Relaxed structures from a DFT study of Ir(cyclo[C(CH2)CHCHCHCH])(chd) adsorbed on Ir(111)

They can include metastable forms and reference structures, such as a clean host or a free molecule. Learned potentials proposed many of the starting structures, and made any amorphous part.

A slab (C12H14Ir151), relaxed in rev-vdW-DF2 with the first 100 atoms held:
177
Lattice="13.643 0 0 -6.8215 11.8152 0 0 0 30" pbc="T T F"
Ir 1.364 0.788 6
Ir 4.093 0.788 6
Ir 6.821 0.788 6
Ir 9.55 0.788 6
Ir 12.279 0.788 6
Ir 0 3.151 6
Ir 2.729 3.151 6
Ir 5.457 3.151 6
Ir 8.186 3.151 6
Ir 10.914 3.151 6
Ir -1.364 5.514 6
Ir 1.364 5.514 6
Ir 4.093 5.514 6
Ir 6.822 5.514 6
Ir 9.55 5.514 6
Ir -2.729 7.877 6
Ir 0 7.877 6
Ir 2.729 7.877 6
Ir 5.457 7.877 6
Ir 8.186 7.877 6
Ir -4.093 10.24 6
Ir -1.364 10.24 6
Ir 1.364 10.24 6
Ir 4.093 10.24 6
Ir 6.822 10.24 6
Ir 0 0 8.228
Ir 2.729 0 8.228
Ir 5.457 0 8.228
Ir 8.186 0 8.228
Ir 10.914 0 8.228
Ir -1.364 2.363 8.228
Ir 1.364 2.363 8.228
Ir 4.093 2.363 8.228
Ir 6.822 2.363 8.228
Ir 9.55 2.363 8.228
Ir -2.729 4.726 8.228
Ir 0 4.726 8.228
Ir 2.729 4.726 8.228
Ir 5.457 4.726 8.228
Ir 8.186 4.726 8.228
Ir -4.093 7.089 8.228
Ir -1.364 7.089 8.228
Ir 1.364 7.089 8.228
Ir 4.093 7.089 8.228
Ir 6.821 7.089 8.228
Ir -5.457 9.452 8.228
Ir -2.729 9.452 8.228
Ir 0 9.452 8.228
Ir 2.729 9.452 8.228
Ir 5.457 9.452 8.228
Ir 0 1.575 10.456
Ir 2.729 1.575 10.456
Ir 5.457 1.575 10.456
Ir 8.186 1.575 10.456
Ir 10.914 1.575 10.456
Ir -1.364 3.938 10.456
Ir 1.364 3.938 10.456
Ir 4.093 3.938 10.456
Ir 6.822 3.938 10.456
Ir 9.55 3.938 10.456
Ir -2.729 6.301 10.456
Ir 0 6.301 10.456
Ir 2.729 6.301 10.456
Ir 5.457 6.301 10.456
Ir 8.186 6.301 10.456
Ir -4.093 8.665 10.456
Ir -1.364 8.665 10.456
Ir 1.364 8.665 10.456
Ir 4.093 8.665 10.456
Ir 6.821 8.665 10.456
Ir -5.457 11.027 10.456
Ir -2.729 11.027 10.456
Ir 0 11.027 10.456
Ir 2.729 11.027 10.456
Ir 5.457 11.027 10.456
Ir 1.364 0.788 12.684
Ir 4.093 0.788 12.684
Ir 6.821 0.788 12.684
Ir 9.55 0.788 12.684
Ir 12.279 0.788 12.684
Ir 0 3.151 12.684
Ir 2.729 3.151 12.684
Ir 5.457 3.151 12.684
Ir 8.186 3.151 12.684
Ir 10.914 3.151 12.684
Ir -1.364 5.514 12.684
Ir 1.364 5.514 12.684
Ir 4.093 5.514 12.684
Ir 6.822 5.514 12.684
Ir 9.55 5.514 12.684
Ir -2.729 7.877 12.684
Ir 0 7.877 12.684
Ir 2.729 7.877 12.684
Ir 5.457 7.877 12.684
Ir 8.186 7.877 12.684
Ir -4.093 10.24 12.684
Ir -1.364 10.24 12.684
Ir 1.364 10.24 12.684
Ir 4.093 10.24 12.684
Ir 6.822 10.24 12.684
Ir 1.367 2.358 14.896
Ir 4.097 2.358 14.893
Ir 6.825 2.357 14.896
Ir 9.553 2.356 14.894
Ir 12.28 2.356 14.898
Ir -2.724 4.728 14.901
Ir 0 4.728 14.902
Ir 2.726 4.726 14.895
Ir 5.458 4.725 14.897
Ir 8.188 4.723 14.896
Ir -4.076 7.083 14.887
Ir -1.365 7.113 14.925
Ir 1.358 7.098 14.911
Ir 4.088 7.093 14.896
Ir 6.826 7.088 14.896
Ir -5.44 9.448 14.915
Ir -2.711 9.451 14.922
Ir -0.008 9.454 14.941
Ir 2.718 9.46 14.933
Ir 5.455 9.453 14.896
Ir -6.816 11.808 14.907
Ir -4.08 11.804 14.909
Ir -1.333 11.794 14.918
Ir 1.371 11.804 14.932
Ir 4.08 11.804 14.925
Ir 0.002 1.581 17.086
Ir 2.72 1.589 17.082
Ir 5.449 1.609 17.076
Ir 8.188 1.627 17.076
Ir 10.921 1.594 17.081
Ir -1.364 3.924 17.086
Ir 1.367 3.932 17.084
Ir 4.092 3.947 17.082
Ir 6.821 3.948 17.081
Ir 9.55 3.939 17.087
Ir -2.74 6.271 17.087
Ir -0.011 6.262 17.073
Ir 2.744 6.28 17.076
Ir 5.453 6.295 17.082
Ir 8.185 6.297 17.077
Ir -4.145 8.612 17.093
Ir 1.362 8.615 17.114
Ir 4.125 8.643 17.077
Ir 6.813 8.662 17.085
Ir -5.465 11.029 17.086
Ir 5.468 11.02 17.086
Ir -2.729 11.13 17.107
Ir -0.036 11.075 17.185
Ir 2.759 11.054 17.176
Ir -1.374 8.608 17.339
C 1.002 8.843 19.172
Ir -3.092 9.734 19.205
C 1.185 10.309 19.236
C -0.474 8.6 19.333
C -0.123 10.943 19.34
C 2.483 10.955 19.297
H 9.3 0.15 19.721
H 1.706 8.22 19.741
H 3.279 10.323 19.71
H 6.633 0.137 19.76
H -0.754 7.671 19.841
H -5.668 10.837 19.82
C -1.073 9.876 19.86
H 8.251 8.284 20.032
C -4.813 10.395 20.34
H 3.181 0.387 20.481
C -4.672 8.972 20.479
C -3.674 11.15 20.782
H -3.215 7.482 21.026
H -1.07 9.914 20.962
C -3.454 8.549 21.091
C -3.048 10.813 22.118
H -2.058 11.289 22.193
C -2.946 9.286 22.312
H -1.911 8.981 22.532
H -3.661 11.273 22.914
H -3.539 8.961 23.184

A slab (C12H14Ir151), relaxed in rev-vdW-DF2 with the first 100 atoms held:
177
Lattice="13.643 0 0 -6.8215 11.8152 0 0 0 30" pbc="T T F"
Ir 1.364 0.788 6
Ir 4.093 0.788 6
Ir 6.821 0.788 6
Ir 9.55 0.788 6
Ir 12.279 0.788 6
Ir 0 3.151 6
Ir 2.729 3.151 6
Ir 5.457 3.151 6
Ir 8.186 3.151 6
Ir 10.914 3.151 6
Ir -1.364 5.514 6
Ir 1.364 5.514 6
Ir 4.093 5.514 6
Ir 6.822 5.514 6
Ir 9.55 5.514 6
Ir -2.729 7.877 6
Ir 0 7.877 6
Ir 2.729 7.877 6
Ir 5.457 7.877 6
Ir 8.186 7.877 6
Ir -4.093 10.24 6
Ir -1.364 10.24 6
Ir 1.364 10.24 6
Ir 4.093 10.24 6
Ir 6.822 10.24 6
Ir 0 0 8.228
Ir 2.729 0 8.228
Ir 5.457 0 8.228
Ir 8.186 0 8.228
Ir 10.914 0 8.228
Ir -1.364 2.363 8.228
Ir 1.364 2.363 8.228
Ir 4.093 2.363 8.228
Ir 6.822 2.363 8.228
Ir 9.55 2.363 8.228
Ir -2.729 4.726 8.228
Ir 0 4.726 8.228
Ir 2.729 4.726 8.228
Ir 5.457 4.726 8.228
Ir 8.186 4.726 8.228
Ir -4.093 7.089 8.228
Ir -1.364 7.089 8.228
Ir 1.364 7.089 8.228
Ir 4.093 7.089 8.228
Ir 6.821 7.089 8.228
Ir -5.457 9.452 8.228
Ir -2.729 9.452 8.228
Ir 0 9.452 8.228
Ir 2.729 9.452 8.228
Ir 5.457 9.452 8.228
Ir 0 1.575 10.456
Ir 2.729 1.575 10.456
Ir 5.457 1.575 10.456
Ir 8.186 1.575 10.456
Ir 10.914 1.575 10.456
Ir -1.364 3.938 10.456
Ir 1.364 3.938 10.456
Ir 4.093 3.938 10.456
Ir 6.822 3.938 10.456
Ir 9.55 3.938 10.456
Ir -2.729 6.301 10.456
Ir 0 6.301 10.456
Ir 2.729 6.301 10.456
Ir 5.457 6.301 10.456
Ir 8.186 6.301 10.456
Ir -4.093 8.665 10.456
Ir -1.364 8.665 10.456
Ir 1.364 8.665 10.456
Ir 4.093 8.665 10.456
Ir 6.821 8.665 10.456
Ir -5.457 11.027 10.456
Ir -2.729 11.027 10.456
Ir 0 11.027 10.456
Ir 2.729 11.027 10.456
Ir 5.457 11.027 10.456
Ir 1.364 0.788 12.684
Ir 4.093 0.788 12.684
Ir 6.821 0.788 12.684
Ir 9.55 0.788 12.684
Ir 12.279 0.788 12.684
Ir 0 3.151 12.684
Ir 2.729 3.151 12.684
Ir 5.457 3.151 12.684
Ir 8.186 3.151 12.684
Ir 10.914 3.151 12.684
Ir -1.364 5.514 12.684
Ir 1.364 5.514 12.684
Ir 4.093 5.514 12.684
Ir 6.822 5.514 12.684
Ir 9.55 5.514 12.684
Ir -2.729 7.877 12.684
Ir 0 7.877 12.684
Ir 2.729 7.877 12.684
Ir 5.457 7.877 12.684
Ir 8.186 7.877 12.684
Ir -4.093 10.24 12.684
Ir -1.364 10.24 12.684
Ir 1.364 10.24 12.684
Ir 4.093 10.24 12.684
Ir 6.822 10.24 12.684
Ir 0.004 0.002 14.899
Ir 2.73 0.004 14.9
Ir 5.458 0.004 14.9
Ir 8.185 0 14.9
Ir -1.359 2.362 14.897
Ir 1.373 2.377 14.913
Ir 4.098 2.374 14.914
Ir 6.823 2.382 14.921
Ir 9.548 2.365 14.895
Ir -2.728 4.727 14.9
Ir 0.007 4.727 14.91
Ir 2.738 4.725 14.928
Ir 5.457 4.726 14.923
Ir 8.17 4.72 14.912
Ir -1.363 7.09 14.889
Ir 1.372 7.079 14.912
Ir 4.1 7.085 14.916
Ir 6.801 7.073 14.926
Ir 9.545 7.087 14.902
Ir 0.008 9.445 14.902
Ir 2.728 9.446 14.903
Ir 5.46 9.444 14.897
Ir 8.185 9.448 14.898
Ir -2.726 9.452 14.894
Ir 4.096 11.812 14.898
Ir 5.461 1.524 17.066
Ir 0.001 1.572 17.084
Ir 2.718 1.553 17.086
Ir 8.208 1.557 17.079
Ir 10.917 1.566 17.082
Ir -1.384 3.918 17.08
Ir 4.094 3.891 17.143
Ir 9.571 3.926 17.075
Ir -2.722 6.311 17.073
Ir -0.014 6.295 17.116
Ir 2.693 6.322 17.112
Ir 8.232 6.324 17.062
Ir -4.087 8.67 17.084
Ir -1.364 8.665 17.076
Ir 1.36 8.687 17.101
Ir 4.095 8.692 17.075
Ir 6.831 8.695 17.082
Ir -5.456 11.024 17.086
Ir -2.728 11.02 17.086
Ir 0.002 11.018 17.085
Ir 2.73 11.029 17.09
Ir 5.461 11.032 17.084
Ir 1.353 3.934 17.151
Ir 5.465 6.33 17.199
Ir 6.853 3.922 17.268
C 4.596 4.033 19.215
C 6.029 3.615 19.281
C 6.852 4.793 19.296
C 4.593 5.507 19.34
Ir 1.442 5.776 19.283
C 5.956 5.987 19.278
H -1.549 4.008 19.391
H -2.078 6.236 19.596
H 6.331 2.656 19.704
H 7.854 4.837 19.725
H 3.853 3.474 19.794
H 6.257 6.921 19.758
H 3.611 7.329 19.896
C 3.466 6.24 19.954
H 0.674 3.157 20.11
H -0.267 7.796 20.244
C -1.129 4.423 20.34
C 0.355 4.172 20.364
C -1.439 5.916 20.443
C -0.163 6.726 20.445
H 3.456 5.942 21.018
H -1.609 3.833 21.144
C 1.189 4.912 21.263
C 0.916 6.318 21.301
H -2.002 6.155 21.365
H 2.047 4.475 21.776
H 1.556 7.018 21.84

A slab (C12H14Ir151), relaxed in rev-vdW-DF2 with the first 100 atoms held:
177
Lattice="13.643 0 0 -6.8215 11.8152 0 0 0 30" pbc="T T F"
Ir 1.364 0.788 6
Ir 4.093 0.788 6
Ir 6.821 0.788 6
Ir 9.55 0.788 6
Ir 12.279 0.788 6
Ir 0 3.151 6
Ir 2.729 3.151 6
Ir 5.457 3.151 6
Ir 8.186 3.151 6
Ir 10.914 3.151 6
Ir -1.364 5.514 6
Ir 1.364 5.514 6
Ir 4.093 5.514 6
Ir 6.822 5.514 6
Ir 9.55 5.514 6
Ir -2.729 7.877 6
Ir 0 7.877 6
Ir 2.729 7.877 6
Ir 5.457 7.877 6
Ir 8.186 7.877 6
Ir -4.093 10.24 6
Ir -1.364 10.24 6
Ir 1.364 10.24 6
Ir 4.093 10.24 6
Ir 6.822 10.24 6
Ir 0 0 8.228
Ir 2.729 0 8.228
Ir 5.457 0 8.228
Ir 8.186 0 8.228
Ir 10.914 0 8.228
Ir -1.364 2.363 8.228
Ir 1.364 2.363 8.228
Ir 4.093 2.363 8.228
Ir 6.822 2.363 8.228
Ir 9.55 2.363 8.228
Ir -2.729 4.726 8.228
Ir 0 4.726 8.228
Ir 2.729 4.726 8.228
Ir 5.457 4.726 8.228
Ir 8.186 4.726 8.228
Ir -4.093 7.089 8.228
Ir -1.364 7.089 8.228
Ir 1.364 7.089 8.228
Ir 4.093 7.089 8.228
Ir 6.821 7.089 8.228
Ir -5.457 9.452 8.228
Ir -2.729 9.452 8.228
Ir 0 9.452 8.228
Ir 2.729 9.452 8.228
Ir 5.457 9.452 8.228
Ir 0 1.575 10.456
Ir 2.729 1.575 10.456
Ir 5.457 1.575 10.456
Ir 8.186 1.575 10.456
Ir 10.914 1.575 10.456
Ir -1.364 3.938 10.456
Ir 1.364 3.938 10.456
Ir 4.093 3.938 10.456
Ir 6.822 3.938 10.456
Ir 9.55 3.938 10.456
Ir -2.729 6.301 10.456
Ir 0 6.301 10.456
Ir 2.729 6.301 10.456
Ir 5.457 6.301 10.456
Ir 8.186 6.301 10.456
Ir -4.093 8.665 10.456
Ir -1.364 8.665 10.456
Ir 1.364 8.665 10.456
Ir 4.093 8.665 10.456
Ir 6.821 8.665 10.456
Ir -5.457 11.027 10.456
Ir -2.729 11.027 10.456
Ir 0 11.027 10.456
Ir 2.729 11.027 10.456
Ir 5.457 11.027 10.456
Ir 1.364 0.788 12.684
Ir 4.093 0.788 12.684
Ir 6.821 0.788 12.684
Ir 9.55 0.788 12.684
Ir 12.279 0.788 12.684
Ir 0 3.151 12.684
Ir 2.729 3.151 12.684
Ir 5.457 3.151 12.684
Ir 8.186 3.151 12.684
Ir 10.914 3.151 12.684
Ir -1.364 5.514 12.684
Ir 1.364 5.514 12.684
Ir 4.093 5.514 12.684
Ir 6.822 5.514 12.684
Ir 9.55 5.514 12.684
Ir -2.729 7.877 12.684
Ir 0 7.877 12.684
Ir 2.729 7.877 12.684
Ir 5.457 7.877 12.684
Ir 8.186 7.877 12.684
Ir -4.093 10.24 12.684
Ir -1.364 10.24 12.684
Ir 1.364 10.24 12.684
Ir 4.093 10.24 12.684
Ir 6.822 10.24 12.684
Ir 0.002 -0.001 14.922
Ir -1.347 2.35 14.916
Ir 1.351 2.353 14.921
Ir 4.09 2.362 14.903
Ir 6.822 2.363 14.894
Ir 9.557 2.358 14.901
Ir -2.726 4.722 14.9
Ir 0.004 4.719 14.898
Ir 2.731 4.723 14.902
Ir 5.46 4.735 14.907
Ir 8.188 4.72 14.887
Ir -4.094 7.093 14.911
Ir -1.363 7.089 14.898
Ir 1.367 7.088 14.9
Ir 4.102 7.086 14.907
Ir 6.824 7.099 14.906
Ir -2.74 9.449 14.908
Ir -5.458 9.459 14.928
Ir -0.001 9.452 14.902
Ir 2.738 9.453 14.898
Ir 5.456 9.46 14.913
Ir -4.102 11.812 14.913
Ir -1.368 11.812 14.9
Ir 1.371 11.814 14.899
Ir 4.118 11.804 14.924
Ir 2.771 1.603 17.067
Ir 5.462 1.576 17.085
Ir 8.18 1.575 17.082
Ir 10.876 1.602 17.061
Ir 4.102 3.946 17.087
Ir 6.824 3.93 17.079
Ir 9.544 3.94 17.074
Ir -1.365 3.963 17.079
Ir 1.371 3.967 17.085
Ir -2.708 6.294 17.081
Ir 0.004 6.306 17.085
Ir 2.728 6.303 17.091
Ir 5.458 6.291 17.123
Ir 8.199 6.281 17.086
Ir 6.821 8.638 17.097
Ir -4.087 8.65 17.139
Ir -1.367 8.663 17.084
Ir 1.358 8.664 17.085
Ir 4.065 8.65 17.078
Ir -5.416 11.043 17.138
Ir -2.706 11.024 17.084
Ir 0.002 11.03 17.086
Ir 2.701 11.02 17.079
Ir 5.43 11.015 17.202
Ir -0.002 1.605 17.271
C -5.805 11.365 19.207
C 0.688 1.005 19.281
C 12.902 1.158 19.304
Ir 7.75 7.68 19.268
C 6.547 10.645 19.331
C 5.473 11.61 19.287
H 1.385 1.732 19.701
H 12.383 2.011 19.742
H -3.375 6.41 19.801
H -4.959 10.983 19.789
H 4.507 11.418 19.76
H 5.412 8.93 19.91
C 6.45 9.293 19.929
H 8.154 4.958 20.026
C 9.386 6.757 20.345
C 8.217 5.952 20.473
H -3.65 8.825 20.515
C -4.429 8.114 20.812
H 6.124 6.158 20.978
H 6.752 9.427 20.98
C 7.101 6.643 21.07
C 8.589 8.333 22.175
C 7.335 7.45 22.332
H -5.299 9.398 22.309
H 6.446 8.06 22.553
H -4.299 8.101 22.947
H 7.44 6.754 23.183

A slab (C12H14Ir151), relaxed in rev-vdW-DF2 with the first 100 atoms held:
177
Lattice="13.643 0 0 -6.8215 11.8152 0 0 0 30" pbc="T T F"
Ir 1.364 0.788 6
Ir 4.093 0.788 6
Ir 6.821 0.788 6
Ir 9.55 0.788 6
Ir 12.279 0.788 6
Ir 0 3.151 6
Ir 2.729 3.151 6
Ir 5.457 3.151 6
Ir 8.186 3.151 6
Ir 10.914 3.151 6
Ir -1.364 5.514 6
Ir 1.364 5.514 6
Ir 4.093 5.514 6
Ir 6.822 5.514 6
Ir 9.55 5.514 6
Ir -2.729 7.877 6
Ir 0 7.877 6
Ir 2.729 7.877 6
Ir 5.457 7.877 6
Ir 8.186 7.877 6
Ir -4.093 10.24 6
Ir -1.364 10.24 6
Ir 1.364 10.24 6
Ir 4.093 10.24 6
Ir 6.822 10.24 6
Ir 0 0 8.228
Ir 2.729 0 8.228
Ir 5.457 0 8.228
Ir 8.186 0 8.228
Ir 10.914 0 8.228
Ir -1.364 2.363 8.228
Ir 1.364 2.363 8.228
Ir 4.093 2.363 8.228
Ir 6.822 2.363 8.228
Ir 9.55 2.363 8.228
Ir -2.729 4.726 8.228
Ir 0 4.726 8.228
Ir 2.729 4.726 8.228
Ir 5.457 4.726 8.228
Ir 8.186 4.726 8.228
Ir -4.093 7.089 8.228
Ir -1.364 7.089 8.228
Ir 1.364 7.089 8.228
Ir 4.093 7.089 8.228
Ir 6.821 7.089 8.228
Ir -5.457 9.452 8.228
Ir -2.729 9.452 8.228
Ir 0 9.452 8.228
Ir 2.729 9.452 8.228
Ir 5.457 9.452 8.228
Ir 0 1.575 10.456
Ir 2.729 1.575 10.456
Ir 5.457 1.575 10.456
Ir 8.186 1.575 10.456
Ir 10.914 1.575 10.456
Ir -1.364 3.938 10.456
Ir 1.364 3.938 10.456
Ir 4.093 3.938 10.456
Ir 6.822 3.938 10.456
Ir 9.55 3.938 10.456
Ir -2.729 6.301 10.456
Ir 0 6.301 10.456
Ir 2.729 6.301 10.456
Ir 5.457 6.301 10.456
Ir 8.186 6.301 10.456
Ir -4.093 8.665 10.456
Ir -1.364 8.665 10.456
Ir 1.364 8.665 10.456
Ir 4.093 8.665 10.456
Ir 6.821 8.665 10.456
Ir -5.457 11.027 10.456
Ir -2.729 11.027 10.456
Ir 0 11.027 10.456
Ir 2.729 11.027 10.456
Ir 5.457 11.027 10.456
Ir 1.364 0.788 12.684
Ir 4.093 0.788 12.684
Ir 6.821 0.788 12.684
Ir 9.55 0.788 12.684
Ir 12.279 0.788 12.684
Ir 0 3.151 12.684
Ir 2.729 3.151 12.684
Ir 5.457 3.151 12.684
Ir 8.186 3.151 12.684
Ir 10.914 3.151 12.684
Ir -1.364 5.514 12.684
Ir 1.364 5.514 12.684
Ir 4.093 5.514 12.684
Ir 6.822 5.514 12.684
Ir 9.55 5.514 12.684
Ir -2.729 7.877 12.684
Ir 0 7.877 12.684
Ir 2.729 7.877 12.684
Ir 5.457 7.877 12.684
Ir 8.186 7.877 12.684
Ir -4.093 10.24 12.684
Ir -1.364 10.24 12.684
Ir 1.364 10.24 12.684
Ir 4.093 10.24 12.684
Ir 6.822 10.24 12.684
Ir 0.003 0.005 14.902
Ir 2.729 0.001 14.902
Ir 8.188 0 14.895
Ir 10.916 0.008 14.903
Ir -1.357 2.378 14.918
Ir 1.36 2.367 14.89
Ir 4.09 2.366 14.901
Ir 6.827 2.364 14.895
Ir 9.558 2.371 14.906
Ir -2.722 4.728 14.921
Ir 2.714 4.726 14.911
Ir 5.454 4.725 14.9
Ir 8.199 4.726 14.908
Ir -4.071 7.081 14.927
Ir -1.376 7.072 14.921
Ir 1.357 7.078 14.913
Ir 4.103 7.093 14.88
Ir 6.828 7.087 14.902
Ir -5.452 9.45 14.9
Ir -2.723 9.442 14.902
Ir -0.001 9.443 14.9
Ir 2.728 9.45 14.895
Ir 5.461 9.451 14.895
Ir -1.364 11.814 14.898
Ir -0.013 4.721 14.955
Ir 10.914 1.526 17.066
Ir 0.022 1.569 17.081
Ir 2.731 1.582 17.081
Ir 5.457 1.573 17.082
Ir 8.168 1.557 17.079
Ir 4.108 3.926 17.087
Ir 6.801 3.933 17.078
Ir 9.5 3.926 17.123
Ir 0.058 6.337 17.136
Ir 2.744 6.314 17.087
Ir 5.458 6.304 17.075
Ir 8.149 6.326 17.064
Ir -4.098 8.695 17.084
Ir -1.358 8.686 17.085
Ir 1.368 8.695 17.078
Ir 4.096 8.671 17.075
Ir 6.817 8.675 17.084
Ir -5.457 11.028 17.089
Ir -2.727 11.033 17.085
Ir -0.003 11.03 17.088
Ir 2.728 11.027 17.084
Ir 5.461 11.024 17.083
Ir 1.394 3.941 17.172
Ir -1.372 3.905 17.25
Ir -2.734 6.325 17.276
C 11.256 3.571 19.232
C 9.914 4.208 19.176
C -1.359 4.582 19.331
Ir 1.564 5.524 19.297
C 10.172 5.676 19.277
C -2.057 5.908 19.328
H 3.856 8.258 19.446
H 4.985 6.256 19.484
H 11.396 2.557 19.611
H 9.426 6.364 19.678
H 9.113 3.779 19.789
H -1.591 6.784 19.782
H 0.198 3.302 20.018
C -0.081 4.367 20.047
H 1.45 8.289 20.07
H 3.861 4.183 20.307
C 2.076 7.43 20.333
C 3.567 7.67 20.347
C 4.343 6.351 20.387
C 3.408 5.168 20.462
H -0.225 4.666 21.099
H 5.035 6.309 21.249
C 1.523 6.468 21.235
H 3.811 8.317 21.21
C 2.257 5.232 21.309
H 0.567 6.601 21.744
H 1.888 4.377 21.877
